Relaxed structures from a DFT study of these cases:
- a 2-atom Ni cluster on monolayer MoSe2
- a single Ni adatom on monolayer MoSe2
- a 3-atom Ni cluster on monolayer MoSe2
- a 4-atom Ni cluster on monolayer MoSe2
- a 5-atom Ni cluster on monolayer MoSe2
- a 6-atom Ni cluster on monolayer MoSe2

They can include metastable forms and reference structures, such as a clean host or a free molecule. Learned potentials proposed many of the starting structures, and made any amorphous part.

A slab (Mo16Ni6Se32, net moment 2 μB), relaxed in rev-vdW-DF2:
54
Lattice="13.2148 0 0 6.6074 11.4444 0 0 0 21.7994" pbc="T T F"
Se 1.655 0.95 1.986
Se 4.958 0.952 1.969
Se 8.257 0.952 1.969
Se 11.559 0.95 1.985
Se 3.308 3.814 1.985
Se 6.607 3.812 1.965
Se 9.906 3.814 1.985
Se 13.215 3.815 2.04
Se 4.951 6.673 1.972
Se 8.264 6.673 1.972
Se 11.562 6.681 1.986
Se 14.868 6.681 1.985
Se 6.607 9.543 1.972
Se 9.914 9.539 1.965
Se 13.215 9.54 1.969
Se 16.516 9.538 1.965
Mo 6.607 0 3.647
Mo 4.966 2.853 3.646
Mo 8.248 2.853 3.646
Mo 6.607 5.719 3.642
Mo 8.262 8.585 3.642
Mo 11.564 8.597 3.646
Mo 14.865 8.597 3.646
Mo 18.167 8.585 3.642
Mo 9.923 11.439 3.646
Mo 16.506 11.439 3.646
Mo 1.715 2.825 3.662
Mo 11.499 2.825 3.662
Mo 3.307 5.724 3.659
Mo 9.908 5.724 3.659
Mo 13.215 5.795 3.662
Mo 6.607 11.441 3.659
Se 13.215 3.815 5.208
Se 4.963 0.95 5.322
Se 8.252 0.95 5.322
Se 6.607 3.812 5.319
Se 4.975 6.687 5.318
Se 8.24 6.687 5.318
Se 6.607 9.515 5.318
Se 9.913 9.538 5.319
Se 13.215 9.546 5.322
Se 16.516 9.538 5.319
Se 1.665 0.852 5.394
Se 11.55 0.852 5.394
Se 3.398 3.855 5.394
Se 9.816 3.854 5.394
Se 11.481 6.738 5.394
Se 14.948 6.738 5.394
Ni 11.586 2.875 6.465
Ni 14.843 2.875 6.465
Ni 13.215 5.694 6.465
Ni 13.215 2.483 8.135
Ni 12.062 4.481 8.135
Ni 14.37 4.482 8.136
